Relaxed point defects in NbSi2 (P6222)

Each is one defect in a periodic cell, named by the atoms that it adds and removes. Nearby atoms may have rearranged, and its site needn't be the most stable one. Unless it was free, the lattice is the bulk crystal's, which may come from another functional.

Sb in place of one Nb atom (Nb23SbSi48), relaxed in r2SCAN:
72
Lattice="4.7955 8.3061 0 4.7955 -8.3061 0 0 0 -13.1587" pbc="T T T"
Nb 4.796 -4.14 -13.153
Si 7.197 -2.759 -13.157
Sb 2.402 0.358 -13.156
Si 4.61 -6.831 -13.081
Si 4.859 -1.419 -13.109
Si 6.076 -3.491 -10.952
Nb 1.232 2.077 -10.97
Nb 5.995 2.064 -10.952
Nb 3.632 6.236 -10.96
Si 3.539 -4.816 -10.95
Nb 3.597 -2.093 -10.929
Si 1.205 -0.714 -10.869
Si 5.96 -0.67 -10.948
Si 8.454 0.644 -10.935
Si 3.577 3.502 -10.933
Si 6.056 4.801 -10.942
Si 3.692 0.63 -10.817
Si 6.06 -4.822 -8.768
Si 3.546 -3.508 -8.759
Nb 6.006 -2.083 -8.765
Si 8.464 -0.675 -8.756
Si 1.146 0.665 -8.757
Si 5.941 0.658 -8.755
Nb 8.393 2.063 -8.771
Si 6.055 3.475 -8.758
Si 3.547 4.819 -8.761
Si 3.653 -0.707 -8.723
Nb 3.605 2.082 -8.739
Nb 5.997 6.203 -8.732
Si 4.795 -6.996 -6.586
Nb 4.801 -4.164 -6.582
Si 2.401 -2.868 -6.578
Si 7.197 -2.849 -6.578
Si 4.808 -1.328 -6.581
Nb 2.401 -0.006 -6.578
Nb 7.197 -0.011 -6.578
Si 4.803 1.31 -6.57
Si 2.401 2.844 -6.578
Si 7.197 2.825 -6.578
Nb 4.797 4.142 -6.575
Si 4.79 6.978 -6.575
Nb 5.993 -6.224 -4.417
Si 3.543 -4.831 -4.398
Si 6.051 -3.487 -4.395
Nb 3.601 -2.103 -4.424
Nb 8.387 -2.083 -4.391
Si 1.149 -0.707 -4.433
Si 5.93 -0.676 -4.4
Si 3.656 0.665 -4.399
Si 8.452 0.658 -4.401
Nb 6 2.063 -4.386
Si 3.538 3.484 -4.388
Si 6.051 4.798 -4.398
Si 3.598 -0.715 -2.286
Si 1.112 0.63 -2.34
Nb 3.604 -6.243 -2.204
Si 6.021 -4.806 -2.223
Si 3.542 -3.505 -2.214
Nb 5.967 -2.071 -2.196
Si 8.434 -0.67 -2.208
Si 5.939 0.643 -2.221
Nb 3.57 2.077 -2.186
Si 6.058 3.49 -2.206
Si 3.522 4.814 -2.204
Nb 6.001 6.213 -2.227
Si 4.988 1.476 -0.075
Si 2.401 -2.889 0.001
Nb 7.196 -0.003 0.001
Si 7.197 2.881 0.001
Si 2.401 3.089 0.001
Nb 4.802 4.165 -0.003
Si 4.738 6.887 -0.048

Sb in place of one Si atom (Nb24SbSi47), relaxed in r2SCAN:
72
Lattice="4.7955 8.3061 0 4.7955 -8.3061 0 0 0 -13.1587" pbc="T T T"
Si 7.193 -2.823 -13.152
Si 4.799 -1.323 -13.157
Nb 7.168 -0.024 -13.153
Nb 4.799 4.158 -13.157
Si 4.799 6.876 -13.157
Si 2.457 2.883 -13.134
Si 3.54 -4.796 -10.955
Si 6.058 -3.492 -10.951
Nb 3.598 -2.074 -10.962
Si 1.157 -0.663 -10.956
Si 5.924 -0.661 -10.956
Si 3.662 0.66 -10.961
Nb 6.003 2.077 -10.962
Si 6.059 4.812 -10.96
Nb 3.6 6.233 -10.952
Si 8.373 0.608 -10.861
Nb 1.241 2.097 -10.898
Si 3.564 3.508 -10.946
Nb 3.602 -6.221 -8.759
Si 6.062 -4.794 -8.751
Si 3.545 -3.486 -8.768
Nb 1.202 -2.076 -8.77
Nb 5.999 -2.071 -8.764
Si 3.658 -0.657 -8.768
Si 1.144 0.655 -8.757
Si 5.936 0.662 -8.765
Nb 3.6 2.079 -8.768
Si 6.059 3.497 -8.768
Si 3.544 4.815 -8.762
Si 8.454 -0.678 -8.739
Si 4.799 -6.984 -6.578
Nb 4.799 -4.147 -6.578
Si 2.402 -2.832 -6.583
Si 7.196 -2.832 -6.574
Si 4.799 -1.312 -6.578
Nb 2.404 0.004 -6.579
Nb 7.194 0.004 -6.577
Si 4.799 1.325 -6.578
Si 2.405 2.839 -6.578
Si 7.193 2.839 -6.579
Nb 4.799 4.157 -6.578
Si 4.799 6.984 -6.578
Nb 5.996 -6.221 -4.397
Si 3.535 -4.794 -4.405
Si 6.053 -3.486 -4.388
Nb 3.599 -2.071 -4.392
Si 1.144 -0.678 -4.417
Si 5.941 -0.657 -4.388
Si 3.662 0.663 -4.391
Si 8.454 0.655 -4.399
Nb 5.998 2.079 -4.388
Si 3.539 3.498 -4.388
Si 6.054 4.816 -4.394
Nb 3.601 6.23 -4.386
Si 1.225 0.608 -2.296
Nb 8.357 2.097 -2.258
Si 6.058 -4.795 -2.202
Si 3.54 -3.491 -2.205
Nb 1.202 -2.073 -2.204
Nb 6.001 -2.074 -2.194
Si 3.674 -0.661 -2.2
Si 8.441 -0.662 -2.2
Si 5.936 0.661 -2.195
Nb 3.596 2.077 -2.195
Si 6.033 3.508 -2.211
Si 3.539 4.812 -2.196
Sb 4.799 -6.963 0.001
Nb 4.799 -4.11 0.001
Si 2.405 -2.823 -0.004
Nb 2.43 -0.024 -0.003
Si 4.799 1.314 0.001
Si 7.141 2.882 -0.023
